Relaxed structures: R-3 YI3(0001) on Pc Ag2ZnSiS4(010)

2 cells of YI3(0001) on 2 of Ag2ZnSiS4(010), with [1-210] along [101]; the film is strained by +4.7% and −1.6% in the plane and −0.5% along its normal. The learned potential PET-MAD placed the film on the substrate, for up to three pairs of terminations. DFT then relaxed up to 6 Å on each side of the interface, with the rest of the substrate held and the rest of the film rigid, and the same atoms of each slab alone.

The interface (24 Ag, 36 I, 48 S, 12 Si, 12 Y and 12 Zn atoms), relaxed in r2SCAN+rVV10:
144
Lattice="-0.0649 7.8577 0 -12.8041 0 0 0 0 51.2" pbc="T T F"
S -9.111 6.219 6.531
S -2.709 6.219 6.531
S -8.763 1.838 6.855
S -2.361 1.838 6.855
Ag -6.874 5.83 7.41
Ag -0.472 5.83 7.41
S -11.722 0.064 7.458
S -5.319 0.064 7.458
Zn -6.648 1.883 7.595
Zn -0.246 1.883 7.595
Si -9.566 0.031 7.67
Si -3.163 0.031 7.67
Ag -9.454 4.118 7.883
Ag -3.052 4.118 7.883
S -12.057 3.829 8.228
S -5.655 3.829 8.228
S -9.016 7.838 9.757
Ag -6.467 7.834 9.811
S -2.614 7.838 9.757
Ag -0.065 7.834 9.811
Si -12.796 3.986 10.234
Si -6.394 3.986 10.234
S -8.525 4.074 10.303
S -2.123 4.074 10.303
Zn -9.613 5.993 11.009
Zn -3.211 5.993 11.009
Ag -9.718 1.981 11.068
Ag -3.316 1.981 11.068
S -11.953 5.757 11.058
S -5.551 5.757 11.058
S -12.208 2.172 11.203
S -5.806 2.172 11.203
S -9.026 6.128 13.28
S -2.624 6.128 13.28
S -8.75 1.79 13.437
S -2.348 1.79 13.437
Ag -6.543 5.905 13.414
Ag -0.141 5.905 13.414
Zn -6.426 2.027 13.453
Zn -0.024 2.027 13.453
S -11.713 0.139 14.205
S -5.311 0.139 14.205
Si -9.587 0.037 14.304
Si -3.185 0.037 14.304
Ag -9.635 3.929 14.508
Ag -3.233 3.929 14.508
S -12.156 3.872 14.68
S -5.754 3.872 14.68
S -8.988 7.801 16.331
S -2.586 7.801 16.331
Ag -6.402 0 16.503
Ag 0 0 16.503
Si -12.821 3.966 16.707
Si -6.419 3.966 16.707
S -8.544 4.068 16.806
S -2.143 4.068 16.806
Ag -9.712 1.976 17.597
Ag -3.31 1.976 17.597
S -11.983 5.719 17.574
S -5.581 5.719 17.574
Zn -9.659 5.955 17.558
Zn -3.257 5.955 17.558
S -12.194 2.199 17.731
S -5.792 2.199 17.731
S -9.042 6.126 19.813
S -2.641 6.124 19.817
Ag -6.556 5.954 19.936
Ag -0.153 5.966 19.932
S -8.74 1.842 19.967
S -2.337 1.846 19.968
Zn -12.798 2.072 20.001
Zn -6.396 2.07 19.998
S -11.704 0.171 20.745
S -5.297 0.167 20.725
Si -9.574 0.072 20.799
Si -3.169 0.074 20.798
S -12.205 3.935 21.229
Ag -9.662 3.932 21.163
S -5.772 3.927 21.209
Ag -3.229 3.921 21.204
S -8.918 7.772 22.815
S -2.512 7.775 22.813
Ag -6.273 0.161 23.122
Ag -12.669 0.139 23.162
Si -12.811 3.965 23.307
Si -6.399 3.97 23.277
Zn -9.892 5.812 23.439
Zn -3.485 5.81 23.417
S -8.558 3.998 23.484
S -2.166 3.987 23.547
Ag -10.009 1.931 23.671
Ag -3.583 1.89 23.817
S -5.616 5.777 24.121
S -12.014 5.757 24.17
S -12.288 2.282 24.426
S -5.912 2.283 24.407
I -3.073 0.618 27.125
I -7.287 0.211 27.304
I -9.502 4.451 27.283
I -11.595 0.257 27.365
I -0.982 4.243 27.405
I -5.163 4.282 27.511
Y -5.266 1.672 29.022
Y -0.896 1.67 29.016
Y -11.684 5.594 29.071
Y -7.345 5.586 29.096
I -0.966 7.009 30.74
I -3.075 2.737 30.824
I -7.336 3.027 30.761
I -11.67 3.064 30.764
I -5.301 7.045 30.776
I -9.523 6.738 30.856
I -7.388 0.348 34.224
I -3.01 0.313 34.217
I -11.61 0.577 34.186
I -9.445 4.242 34.217
I -1.018 4.277 34.224
I -5.241 4.505 34.186
Y -0.981 1.741 35.94
Y -7.415 5.67 35.94
Y -9.444 1.726 35.964
Y -3.075 5.655 35.964
I -11.623 2.898 37.716
I -3.044 3.12 37.675
I -7.415 3.154 37.684
I -5.253 6.827 37.716
I -9.479 7.049 37.675
I -1.045 7.083 37.684
I -11.547 0.393 41.143
I -3.107 0.413 41.144
I -7.345 0.683 41.085
I -9.542 4.342 41.144
I -5.178 4.322 41.143
I -0.975 4.612 41.085
Y -9.515 1.822 42.864
Y -5.162 1.808 42.866
Y -11.596 5.737 42.866
Y -3.146 5.751 42.864
I -7.344 2.945 44.647
I -11.584 3.218 44.58
I -3.136 3.235 44.594
I -0.975 6.873 44.647
I -5.214 7.147 44.58
I -9.57 7.164 44.594

The strained slab of R-3 YI3(0001) alone (36 I and 12 Y atoms), relaxed in r2SCAN+rVV10:
48
Lattice="-0.0649 7.8577 0 -12.8041 0 0 0 0 30.72" pbc="T T F"
I -7.296 0.241 6.715
I -11.648 0.265 6.722
I -3.084 0.527 6.661
I -5.282 4.191 6.721
I -0.923 4.173 6.714
I -9.518 4.455 6.667
Y -5.262 1.671 8.434
Y -0.91 1.658 8.437
Y -11.697 5.601 8.44
Y -7.344 5.586 8.441
I -3.087 2.801 10.211
I -11.684 3.084 10.165
I -7.32 3.062 10.158
I -9.519 6.733 10.214
I -5.309 7.013 10.161
I -0.955 6.991 10.156
I -3.011 0.328 13.63
I -7.388 0.363 13.637
I -11.611 0.592 13.598
I -9.445 4.257 13.63
I -1.018 4.292 13.637
I -5.241 4.521 13.598
Y -9.445 1.741 15.377
Y -0.981 1.757 15.352
Y -7.416 5.686 15.352
Y -3.075 5.67 15.377
I -11.623 2.913 17.129
I -3.045 3.135 17.088
I -7.415 3.17 17.096
I -5.254 6.842 17.129
I -9.479 7.064 17.088
I -1.046 7.098 17.096
I -7.345 0.698 20.498
I -0.976 4.627 20.498
I -11.548 0.409 20.556
I -3.108 0.429 20.556
I -5.178 4.338 20.556
I -9.542 4.357 20.556
Y -9.516 1.837 22.277
Y -5.162 1.823 22.279
Y -11.597 5.752 22.279
Y -3.146 5.766 22.277
I -11.584 3.233 23.992
I -3.136 3.25 24.007
I -9.571 7.179 24.007
I -5.215 7.162 23.992
I -7.345 2.96 24.059
I -0.975 6.889 24.059
